Relaxed surfaces of GeZnSc3Al7 (Pmmm)

Miller indices refer to the conventional cell with roughly a = 4.1 Å, b = 4.1 Å, c = 12.1 Å. A slab's termination, or an adsorbate's site, needn't be the most stable one. Unless it was free, the lattice is the bulk crystal's, which may come from another functional.

A (113) slab (35 Al, 5 Ge, 15 Sc and 5 Zn atoms), relaxed in r2SCAN:
60
Lattice="5.7775 0 0 2.784 14.9262 0 0 0 24.3813" pbc="T T F"
Al 2.855 3.266 7.348
Al 7.225 10.804 7.325
Al 1.386 0.832 7.358
Al 5.786 3.271 7.357
Al 4.335 5.838 7.366
Al 2.909 8.287 7.392
Al 5.751 8.319 7.365
Zn 2.735 13.222 7.363
Ge 5.741 13.241 7.362
Sc 4.295 0.757 7.482
Sc 1.441 5.792 7.52
Sc 4.316 10.842 7.589
Al 2.872 1.617 9.789
Al 5.807 1.613 9.784
Al 1.459 4.082 9.797
Al 2.914 6.627 9.819
Al 5.768 6.633 9.817
Al 4.339 9.049 9.791
Ge 2.838 11.569 9.82
Zn 5.801 11.61 9.788
Sc 4.228 14.003 9.796
Al 7.118 14.04 9.808
Sc 4.347 4.112 9.856
Sc 7.214 9.142 9.905
Sc 1.497 2.432 12.191
Al 4.385 2.432 12.191
Al 2.932 4.938 12.207
Al 5.823 4.946 12.208
Al 1.473 7.405 12.197
Sc 4.353 7.464 12.215
Zn 2.889 9.895 12.191
Ge 5.777 9.895 12.191
Sc 7.202 12.326 12.166
Al 4.305 12.386 12.184
Al 5.731 14.845 12.174
Al 2.846 14.853 12.175
Sc 4.423 0.752 14.526
Sc 4.341 10.649 14.477
Al 1.534 0.783 14.584
Al 5.898 3.247 14.593
Al 2.964 3.252 14.598
Sc 1.549 5.788 14.585
Al 4.437 5.751 14.573
Ge 2.939 8.222 14.561
Zn 5.754 8.181 14.594
Al 7.216 10.742 14.591
Al 2.863 13.164 14.562
Al 5.787 13.158 14.565
Sc 7.238 8.948 16.792
Sc 4.476 4.108 16.899
Sc 4.336 13.998 16.861
Al 2.985 1.594 17.025
Al 5.916 1.599 17.034
Al 1.607 4.032 17.023
Ge 5.814 6.55 17.019
Zn 3.043 6.569 17.018
Al 2.869 11.503 16.989
Al 5.803 11.472 17.017
Al 7.22 13.953 17.016
Al 4.33 8.987 17.057

A (001) slab (7 Al, 1 Ge, 3 Sc and 1 Zn atoms), relaxed in r2SCAN with the first 4 atoms held:
12
Lattice="4.0605 0 0 0 4.1099 0 0 0 25.0912" pbc="T T F"
Al 0 0 11.479
Al 2.03 2.055 11.477
Sc 2.03 0 13.527
Al 0 2.055 13.527
Ge 0 0 7.39
Zn 2.03 2.055 7.465
Sc 2.03 0 9.435
Al 0 2.055 9.381
Al 0 0 15.604
Al 2.03 2.055 15.604
Al 0 2.055 17.555
Sc 2.03 0 17.653

A (112) slab (56 Al, 8 Ge, 24 Sc and 8 Zn atoms), relaxed in r2SCAN:
96
Lattice="5.7775 0 0 -0.1396 26.9128 0 0 0 25.3351" pbc="T T F"
Zn 5.385 25.449 7.579
Ge 2.797 25.522 7.618
Al 4.244 9.55 7.724
Al 4.203 23.109 7.713
Sc 1.36 9.797 7.898
Sc 1.319 23.284 7.99
Al 2.803 20.781 8.229
Al -0.001 7.301 8.274
Al 2.8 7.299 8.256
Al -0.033 20.736 8.298
Al 1.432 4.874 8.614
Al 1.408 18.346 8.646
Sc 4.319 4.882 8.788
Sc 4.289 18.349 8.822
Al 0.002 2.421 9.032
Al -0.041 15.857 9.023
Al 2.851 15.853 9.044
Al 2.883 2.424 9.084
Al 4.305 0.088 9.366
Al 4.265 13.515 9.465
Sc 1.39 13.377 9.56
Sc 1.284 26.799 9.579
Zn 3.016 11.075 9.726
Ge -0.05 11.012 9.897
Zn 2.846 24.426 10.046
Ge -0.11 24.379 10.112
Al 1.442 8.509 10.449
Al 1.407 21.944 10.507
Sc 4.328 8.593 10.583
Sc 4.283 22.029 10.62
Al 0.046 6.102 10.909
Al 2.883 6.105 10.915
Al -0.007 19.559 10.961
Al 2.839 19.556 10.957
Al 4.373 3.617 11.336
Al 4.32 17.043 11.333
Sc 1.488 3.641 11.401
Sc 1.432 17.096 11.403
Al 0.05 1.175 11.749
Al 2.967 1.169 11.725
Al -0.032 14.633 11.718
Al 2.893 14.622 11.717
Sc 4.344 12.119 12.143
Al 1.445 12.181 12.144
Sc 4.29 25.588 12.201
Al 1.4 25.653 12.207
Zn 0.04 9.749 12.619
Ge 2.907 9.756 12.605
Zn -0.04 23.179 12.716
Ge 2.871 23.172 12.73
Sc 1.488 7.34 13.134
Al 4.377 7.276 13.128
Al 4.333 20.748 13.191
Sc 1.434 20.809 13.192
Al 0.089 4.841 13.586
Al 2.95 4.846 13.61
Al 0.032 18.296 13.617
Al 2.884 18.307 13.618
Sc 4.429 2.375 13.934
Sc 4.345 15.832 13.932
Al 1.544 2.399 13.999
Al 1.458 15.886 14.002
Al 0.007 13.37 14.375
Al 2.939 13.373 14.378
Al -0.046 26.827 14.426
Al 2.895 26.823 14.421
Sc 1.495 10.899 14.715
Al 4.371 10.984 14.829
Sc 1.45 24.336 14.752
Al 4.335 24.42 14.886
Ge 0.11 8.549 15.223
Zn 2.932 8.503 15.289
Ge 0.05 21.917 15.438
Zn 2.761 21.854 15.609
Sc 4.493 6.129 15.756
Sc 4.388 19.551 15.775
Al 1.512 19.413 15.871
Al 1.612 5.928 15.969
Al 0.138 3.595 16.303
Al 3.035 3.592 16.251
Al 0.041 17.072 16.312
Al 2.926 17.076 16.291
Sc 1.598 1.133 16.547
Sc 1.488 14.58 16.514
Al 4.485 1.142 16.721
Al 4.369 14.583 16.689
Al 0.033 12.193 17.037
Al 2.974 12.148 17.106
Al 0.001 25.627 17.062
Al 2.978 25.63 17.079
Sc 4.458 9.645 17.345
Sc 4.417 23.132 17.437
Al 1.575 9.819 17.622
Al 1.533 23.379 17.611
Ge 2.981 7.407 17.717
Zn 0.392 7.48 17.756

A (010) slab (21 Al, 3 Ge, 9 Sc and 3 Zn atoms), relaxed in r2SCAN with the first 12 atoms held:
36
Lattice="4.0605 0 0 0 12.1532 0 0 0 25.1747" pbc="T T F"
Ge 0 0 11.56
Sc 2.03 1.962 11.56
Al 0 4.029 11.56
Sc 2.03 6.077 11.56
Al 0 8.124 11.56
Sc 2.03 10.191 11.56
Zn 2.03 0 13.615
Al 0 2.03 13.615
Al 2.03 4.027 13.615
Al 0 6.077 13.615
Al 2.03 8.127 13.615
Al 0 10.123 13.615
Sc 2.03 1.926 7.417
Sc 2.03 6.077 7.418
Sc 2.03 10.228 7.417
Ge 0 0 7.479
Al 0 4.018 7.529
Al 0 8.136 7.529
Zn 2.03 0 9.478
Al 0 2.013 9.478
Al 2.03 4.023 9.473
Al 0 6.077 9.469
Al 2.03 8.13 9.473
Al 0 10.14 9.478
Sc 2.03 6.077 15.647
Ge 0 0 15.68
Sc 2.03 1.947 15.672
Al 0 4.017 15.722
Al 0 8.136 15.722
Sc 2.03 10.206 15.672
Al 2.03 4.027 17.749
Al 0 6.077 17.736
Al 2.03 8.127 17.749
Al 0 1.985 17.815
Al 0 10.168 17.815
Zn 2.03 0 17.899
